Relaxed crystal structures

Al3CrO6 (R32), relaxed in r2SCAN+U:
{"group": "R32", "cell": {"a": 4.821, "c": 26.246}, "sites": [["Cr", "6c", 0, 0, 0.0499], ["Al", "6c", 0, 0, 0.1982], ["Al", "6c", 0, 0, 0.2992], ["Al", "6c", 0, 0, 0.4496], ["O", "9d", 0.6808, 0, 0], ["O", "18f", 0.2936, -0.0124, 0.249], ["O", "9e", 0.6937, 0, 0.5]]}

Al3CrO6 (Cmc21), relaxed in r2SCAN+U:
{"group": "Cmc2_1", "cell": {"a": 2.912, "b": 14.103, "c": 9.084}, "sites": [["Al", "4a", 0, 0.1132, 0.15], ["Al", "4a", 0, 0.8857, 0.0676], ["Al", "4a", 0, 0.7624, 0.3675], ["Cr", "4a", 0, 0.4518, 0.3699], ["O", "4a", 0, 0.004, 0.0002], ["O", "4a", 0, 0.6632, -0.0012], ["O", "4a", 0, 0.3313, 0.0092], ["O", "4a", 0, 0.5559, 0.2332], ["O", "4a", 0, 0.2177, 0.2693], ["O", "4a", 0, 0.8831, 0.2637]]}

NaCrO2 (R3m), relaxed in r2SCAN+U:
{"group": "R3m", "cell": {"a": 2.957, "c": 16.329}, "sites": [["Cr", "3a", 0, 0, 0], ["Na", "3a", 0, 0, 0.1702], ["O", "3a", 0, 0, 0.3988], ["O", "3a", 0, 0, 0.6013]]}
